Relaxed structures: P63/mmc NbSe2(0001) on Pm-3m ZrRu(111)

7 cells of NbSe2(0001) on 4 of ZrRu(111), with [1-540] along [10-1]; the film is strained by +0.4% and +0.4% in the plane and −0.2% along its normal. The learned potential PET-MAD placed the film on the substrate, for up to three pairs of terminations. DFT then relaxed up to 6 Å on each side of the interface, with the rest of the substrate held and the rest of the film rigid, and the same atoms of each slab alone.

The interface (14 Nb, 28 Ru, 28 Se and 28 Zr atoms), relaxed in r2SCAN+rVV10:
98
Lattice="9.204 0 0 -4.602 7.9709 0 0 0 38.4" pbc="T T F"
Zr 0.001 2.656 7.575
Zr 4.603 2.656 7.575
Zr -2.3 6.641 7.575
Zr 2.302 6.641 7.575
Ru 2.299 1.324 8.521
Ru 6.901 1.324 8.521
Ru -0.002 5.309 8.521
Ru 4.6 5.309 8.521
Zr 2.3 3.983 9.269
Zr 6.902 3.983 9.269
Zr -0.001 7.969 9.269
Zr 4.601 7.969 9.269
Ru -0.002 2.654 10.243
Ru 4.6 2.654 10.243
Ru -2.303 6.64 10.243
Ru 2.299 6.64 10.243
Zr 2.3 1.328 11.198
Zr 6.902 1.328 11.198
Zr -0.001 5.313 11.198
Zr 4.601 5.313 11.198
Ru 2.3 3.984 12.143
Ru 6.902 3.984 12.143
Ru -0.001 7.969 12.143
Ru 4.601 7.969 12.143
Zr 0 2.657 13.095
Zr 4.602 2.657 13.095
Zr -2.301 6.642 13.095
Zr 2.301 6.642 13.095
Ru 2.301 1.328 14.034
Ru 6.903 1.328 14.034
Ru 0 5.314 14.034
Ru 4.602 5.314 14.034
Zr 4.601 0.013 14.999
Zr -2.287 3.982 15
Zr 2.304 3.986 14.988
Zr 4.593 7.962 14.999
Ru 0.007 2.665 15.898
Ru 4.594 2.663 15.898
Ru -2.303 6.644 15.856
Ru 2.303 6.634 15.896
Zr 6.902 1.33 16.876
Zr 2.259 1.364 16.866
Zr 0.051 5.337 16.867
Zr 4.596 5.262 16.872
Ru 4.594 0.058 17.669
Ru -2.247 3.967 17.674
Ru 2.299 3.989 17.74
Ru 4.555 7.941 17.672
Zr -2.299 6.652 18.612
Zr 4.526 2.567 18.895
Zr -0.045 2.774 18.898
Zr 2.42 6.623 18.895
Ru 1.919 1.19 19.442
Ru 6.895 1.33 19.433
Ru 4.924 5.066 19.449
Ru 0.053 5.719 19.447
Se -0.284 0.98 21.142
Se 6.192 3.255 21.148
Se 0.987 7.727 21.142
Se -2.309 6.642 21.294
Se 3.02 2.202 21.361
Se 0.386 4.256 21.366
Se 3.477 5.507 21.359
Nb 1.673 0.601 22.947
Nb 4.964 1.693 22.93
Nb -1.026 2.817 22.93
Nb 5.528 5.145 22.949
Nb 2.95 7.445 22.931
Nb -0.327 6.226 22.951
Nb 2.295 3.986 23.082
Se -0.311 0.961 24.558
Se 3.01 2.053 24.629
Se 6.224 3.243 24.555
Se 0.265 4.34 24.626
Se 3.617 5.575 24.631
Se -2.306 6.646 24.555
Se 0.982 7.763 24.557
Se 3.663 0.212 27.602
Se 6.95 1.351 27.602
Se 1.033 2.49 27.602
Se 4.32 3.629 27.602
Se -1.597 4.767 27.602
Se 1.69 5.906 27.602
Se 4.978 7.045 27.602
Nb 1.692 0.591 29.247
Nb 4.979 1.73 29.247
Nb -0.938 2.869 29.247
Nb 2.349 4.007 29.247
Nb 5.636 5.146 29.247
Nb -0.28 6.285 29.247
Nb 3.007 7.423 29.247
Se 3.662 0.21 30.91
Se 6.949 1.349 30.91
Se 1.032 2.487 30.91
Se 4.319 3.626 30.91
Se -1.598 4.765 30.91
Se 1.69 5.903 30.91
Se 4.977 7.042 30.91

The strained slab of P63/mmc NbSe2(0001) alone (14 Nb and 28 Se atoms), relaxed in r2SCAN+rVV10:
42
Lattice="9.204 0 0 -4.602 7.9709 0 0 0 23.04" pbc="T T F"
Se -0.333 0.973 6.706
Se 2.955 2.112 6.707
Se 6.241 3.251 6.707
Se 0.324 4.389 6.707
Se 3.611 5.528 6.709
Se -2.306 6.667 6.707
Se 0.981 7.804 6.706
Nb 1.638 0.584 8.379
Nb 4.927 1.719 8.379
Nb -0.992 2.858 8.379
Nb 2.294 3.997 8.38
Nb 5.583 5.138 8.379
Nb -0.336 6.277 8.379
Nb 2.952 7.418 8.379
Se -0.33 0.964 10.031
Se 2.958 2.102 10.03
Se 6.243 3.241 10.03
Se 0.326 4.38 10.03
Se 3.613 5.519 10.029
Se -2.303 6.658 10.03
Se 0.984 7.795 10.031
Se 3.606 0.205 12.995
Se 6.893 1.344 12.995
Se 0.976 2.483 12.995
Se 4.264 3.621 12.995
Se -1.653 4.76 12.995
Se 1.634 5.899 12.995
Se 4.921 7.038 12.995
Nb 1.635 0.584 14.639
Nb 4.923 1.723 14.639
Nb -0.994 2.862 14.639
Nb 2.293 4 14.639
Nb 5.58 5.139 14.639
Nb -0.337 6.278 14.639
Nb 2.95 7.416 14.639
Se 3.605 0.203 16.302
Se 6.892 1.341 16.302
Se 0.976 2.48 16.302
Se 4.263 3.619 16.302
Se -1.654 4.758 16.302
Se 1.633 5.896 16.302
Se 4.92 7.035 16.302

The interface (14 Nb, 28 Ru, 28 Se and 28 Zr atoms), relaxed in r2SCAN+rVV10:
98
Lattice="9.204 0 0 -4.602 7.9709 0 0 0 38.4" pbc="T T F"
Ru 2.299 1.32 7.507
Ru 6.901 1.32 7.507
Ru -0.002 5.306 7.507
Ru 4.6 5.306 7.507
Zr 2.302 3.979 8.071
Zr 6.904 3.979 8.071
Zr 0.001 7.964 8.071
Zr 4.603 7.964 8.071
Ru -0.001 2.655 9.092
Ru 4.601 2.655 9.092
Ru -2.302 6.64 9.092
Ru 2.3 6.64 9.092
Zr 2.302 1.326 9.968
Zr 6.904 1.326 9.968
Zr 0.001 5.312 9.968
Zr 4.603 5.312 9.968
Ru 2.3 3.983 10.905
Ru 6.902 3.983 10.905
Ru -0.001 7.969 10.905
Ru 4.601 7.969 10.905
Zr 0.001 2.657 11.838
Zr 4.603 2.657 11.838
Zr -2.3 6.642 11.838
Zr 2.302 6.642 11.838
Ru 2.301 1.328 12.8
Ru 6.903 1.328 12.8
Ru 0 5.314 12.8
Ru 4.602 5.314 12.8
Zr 0 0 13.74
Zr 4.602 0 13.74
Zr -2.301 3.985 13.74
Zr 2.301 3.985 13.74
Ru 4.608 2.659 14.615
Ru 0.003 2.665 14.673
Ru -2.29 6.631 14.682
Ru 2.302 6.636 14.678
Zr 2.262 1.295 15.59
Zr 6.943 1.297 15.603
Zr 4.606 5.368 15.612
Zr 0.01 5.323 15.666
Ru 4.625 0.001 16.544
Ru 2.317 3.982 16.538
Ru 6.877 3.993 16.544
Ru 4.601 7.959 16.582
Zr 4.589 2.666 17.285
Zr -0.017 2.721 17.539
Zr -2.234 6.626 17.575
Zr 2.277 6.596 17.573
Ru 2.339 1.298 18.197
Ru 6.924 1.367 18.256
Ru 0.039 5.28 18.341
Ru 4.565 5.318 18.329
Zr 0.031 0.116 19.426
Zr 4.68 0.423 19.406
Zr 2.509 3.63 19.42
Zr 6.516 3.851 19.385
Se 5.132 6.005 21.206
Se 7.099 0.394 21.274
Se 4.515 2.651 21.271
Se 1.221 1.588 21.374
Se -1.268 3.808 21.544
Se 1.762 5.064 21.477
Se -0.839 7.09 21.48
Nb 5.141 0.747 23.015
Nb 2.545 3.086 23.03
Nb 5.817 4.184 23.012
Nb 3.208 6.475 23.029
Nb -2.791 7.605 23.033
Nb -0.774 1.851 23.087
Nb -0.106 5.34 23.218
Se 4.508 2.659 24.648
Se 7.086 0.362 24.695
Se 1.227 1.548 24.695
Se 1.927 4.96 24.745
Se 5.152 6.061 24.669
Se -0.826 7.285 24.74
Se -1.457 3.758 24.757
Se 3.135 1.134 27.735
Se 6.422 2.272 27.735
Se 0.505 3.411 27.735
Se 3.792 4.55 27.735
Se -2.125 5.688 27.735
Se 1.162 6.827 27.735
Se 4.45 7.966 27.735
Nb 5.108 0.755 29.38
Nb -0.808 1.894 29.38
Nb 2.479 3.032 29.38
Nb 5.766 4.171 29.38
Nb -0.151 5.31 29.38
Nb 3.136 6.448 29.38
Nb -2.781 7.587 29.38
Se 3.136 1.131 31.043
Se 6.424 2.27 31.043
Se 0.507 3.409 31.043
Se 3.794 4.548 31.043
Se -2.123 5.686 31.043
Se 1.164 6.825 31.043
Se 4.451 7.964 31.043
